Relaxed structures: P21/c Pd7Se2(001) on Fm-3m HgF2(100)

1 cell of Pd7Se2(001) on 2 of HgF2(100), with [100] along [001]; the film is strained by +3.3% and −0.5% in the plane and −1.8% along its normal. The learned potential PET-MAD placed the film on the substrate, for up to three pairs of terminations. DFT then relaxed up to 6 Å on each side of the interface, with the rest of the substrate held and the rest of the film rigid, and the same atoms of each slab alone.

The interface (32 F, 16 Hg, 21 Pd and 6 Se atoms), relaxed in r2SCAN+rVV10:
75
Lattice="3.9174 3.9174 0 -3.9174 3.9174 0 0 0 50.4" pbc="T T F"
F -1.977 4.426 7.255
F 1.94 4.426 7.255
Hg -1.966 2.237 8.382
Hg 1.951 2.237 8.382
F -0.007 1.932 9.805
F -0.007 5.849 9.805
F -1.965 3.822 9.854
F 1.953 3.822 9.854
Hg -0.002 3.913 11.207
Hg -0.002 7.831 11.207
F 0 1.959 12.588
F -1.959 3.917 12.588
F 1.959 3.917 12.588
F 0 5.876 12.588
Hg -1.959 1.959 13.973
Hg 1.959 1.959 13.973
F 0 1.959 15.358
F -1.959 3.917 15.358
F 1.959 3.917 15.358
F 0 5.876 15.358
Hg 0 0 16.744
Hg 0 3.917 16.744
F 0 1.959 18.128
F -1.959 3.917 18.128
F 1.959 3.917 18.128
F 0 5.876 18.128
Hg -1.959 1.959 19.513
Hg 1.959 1.959 19.513
F 0 1.959 20.898
F -1.959 3.917 20.898
F 1.959 3.917 20.898
F 0 5.876 20.898
Hg 0 0 22.284
Hg 0 3.917 22.284
F 0.017 1.949 23.676
F -1.949 3.897 23.668
F 1.952 3.915 23.692
F -0.011 5.873 23.663
Hg 1.947 5.84 25.024
Hg -1.949 5.869 25.038
F 0.042 1.892 26.42
F -2.041 3.829 26.403
F -0.06 5.882 26.439
F 2.039 3.959 26.512
Hg -0.032 3.811 27.564
Hg 0.064 7.751 28.007
F 1.633 2.584 28.908
F 0.469 5.401 29.159
Pd -1.745 4.542 29.589
Pd 2.243 4.369 30.069
Se -1.091 2.627 30.788
Pd 0.419 7.104 31.207
Pd 1.142 2.091 31.652
Pd -0.305 4.479 32.284
Pd 2.406 5.232 32.879
Se -1.014 6.722 33.206
Pd -2.637 3.958 33.677
Pd 0.689 2.786 34.319
Pd 0.191 5.531 34.972
Se -1.469 2.732 35.44
Pd 2.885 4.192 35.67
Pd -2.221 4.992 36.228
Pd 0.271 3.579 37.032
Pd 1.056 6.314 37.592
Se 2.516 2.826 37.818
Pd -0.401 1.272 38.327
Pd -1.712 4.457 39.082
Pd 1.207 4.23 39.488
Pd -0.193 6.72 39.929
Se -0.588 2.703 40.393
Pd 1.483 2.127 41.567
Pd 2.839 4.673 41.785
Pd -2.458 3.266 41.932
Pd 0.017 4.673 41.9
Se -0.613 6.639 43.155

The strained slab of P21/c Pd7Se2(001) alone (21 Pd and 6 Se atoms), relaxed in r2SCAN+rVV10:
27
Lattice="3.9174 3.9174 0 -3.9174 3.9174 0 0 0 26.88" pbc="T T F"
Pd -0.854 5.26 6.808
Se -0.812 2.839 7.108
Pd 2.3 4.23 7.686
Pd 0.957 6.767 8.177
Pd 0.902 1.758 8.45
Pd -0.382 4.211 9.225
Se -1.038 6.68 9.698
Pd 2.472 5.322 10.146
Pd -2.751 4.002 10.677
Pd 0.859 2.841 11.21
Pd 0.093 5.54 11.711
Se -1.409 2.689 12.344
Pd 2.945 4.149 12.573
Pd -2.161 4.949 13.131
Pd 0.331 3.536 13.936
Pd 1.117 6.271 14.496
Se 2.576 2.782 14.722
Pd -0.34 1.229 15.23
Pd -1.651 4.414 15.985
Pd 1.268 4.187 16.392
Pd -0.133 6.677 16.832
Se -0.527 2.66 17.297
Pd 1.544 2.084 18.471
Pd 2.9 4.629 18.689
Pd -2.398 3.223 18.835
Pd 0.078 4.629 18.804
Se -0.552 6.596 20.058

The interface (32 F, 16 Hg, 21 Pd and 6 Se atoms), relaxed in r2SCAN+rVV10:
75
Lattice="3.9174 3.9174 0 -3.9174 3.9174 0 0 0 50.4" pbc="T T F"
F -1.977 4.426 7.382
F 1.94 4.426 7.382
Hg -1.966 2.237 8.509
Hg 1.951 2.237 8.509
F -0.007 1.932 9.932
F -0.007 5.849 9.932
F -1.965 3.822 9.981
F 1.953 3.822 9.981
Hg -0.002 3.913 11.334
Hg -0.002 7.831 11.334
F 0 1.959 12.715
F -1.959 3.917 12.715
F 1.959 3.917 12.715
F 0 5.876 12.715
Hg -1.959 1.959 14.1
Hg 1.959 1.959 14.1
F 0 1.959 15.485
F -1.959 3.917 15.485
F 1.959 3.917 15.485
F 0 5.876 15.485
Hg 0 0 16.87
Hg 0 3.917 16.87
F 0 1.959 18.255
F -1.959 3.917 18.255
F 1.959 3.917 18.255
F 0 5.876 18.255
Hg -1.959 1.959 19.64
Hg 1.959 1.959 19.64
F 0 1.959 21.025
F -1.959 3.917 21.025
F 1.959 3.917 21.025
F 0 5.876 21.025
Hg 0 0 22.41
Hg 0 3.917 22.41
F 0.016 1.954 23.809
F -1.941 3.924 23.849
F 1.955 3.913 23.77
F 0.005 5.884 23.788
Hg 1.956 5.865 25.14
Hg -1.928 5.898 25.176
F 2.055 3.942 26.516
F 0.001 1.953 26.559
F -2.013 3.914 26.64
F 0.026 5.898 26.567
Hg 0.037 3.867 27.714
Hg -3.778 3.946 28.095
F 1.569 2.454 28.967
F 0.049 5.173 29.469
Pd 2.199 4.247 29.955
Se -1.011 2.505 30.533
Pd 0.6 7.096 30.716
Pd 1.309 1.833 31.239
Pd -0.075 4.304 31.997
Pd 2.661 5.094 32.631
Se -0.834 6.541 32.808
Pd -2.458 3.741 33.27
Pd 0.903 2.587 33.931
Pd 0.353 5.364 34.611
Se -1.29 2.514 35.098
Pd 3.085 3.994 35.277
Pd -2.021 4.794 35.835
Pd 0.472 3.381 36.639
Pd 1.257 6.116 37.2
Se -1.201 6.545 37.426
Pd -0.106 0.972 37.862
Pd -1.308 4.206 38.557
Pd 1.418 4.119 39.152
Pd -0.06 6.609 39.643
Se -1.291 2.274 40.14
Pd 1.041 1.618 40.271
Pd -0.358 4.408 41.371
Pd 2.491 4.261 41.737
Pd -2.724 3.135 42.016
Pd 0.661 2.063 42.766
Se -0.875 6.139 43.008

The strained slab of P21/c Pd7Se2(001) alone (21 Pd and 6 Se atoms), relaxed in r2SCAN+rVV10:
27
Lattice="3.9174 3.9174 0 -3.9174 3.9174 0 0 0 26.88" pbc="T T F"
Se -1.109 1.714 6.791
Pd 0.851 1.058 8.037
Pd 2.223 3.602 8.055
Pd 0.858 6.117 8.17
Pd -0.525 3.495 8.42
Se -1.098 5.605 9.494
Pd -1.172 1.33 10.047
Pd -2.638 3.828 10.465
Pd 1.111 2.816 10.885
Pd 0.319 5.434 11.549
Se -1.197 2.528 12.156
Pd 3.147 3.986 12.357
Pd -1.959 4.786 12.915
Pd 0.533 3.373 13.719
Pd 1.318 6.108 14.279
Se -1.139 6.537 14.505
Pd -0.045 0.965 14.942
Pd -1.247 4.198 15.637
Pd 1.479 4.112 16.232
Pd 0.001 6.602 16.723
Se -1.23 2.266 17.22
Pd 1.103 1.611 17.35
Pd -0.297 4.4 18.45
Pd 2.553 4.253 18.816
Pd -2.663 3.127 19.096
Pd 0.722 2.055 19.845
Se -0.813 6.131 20.088
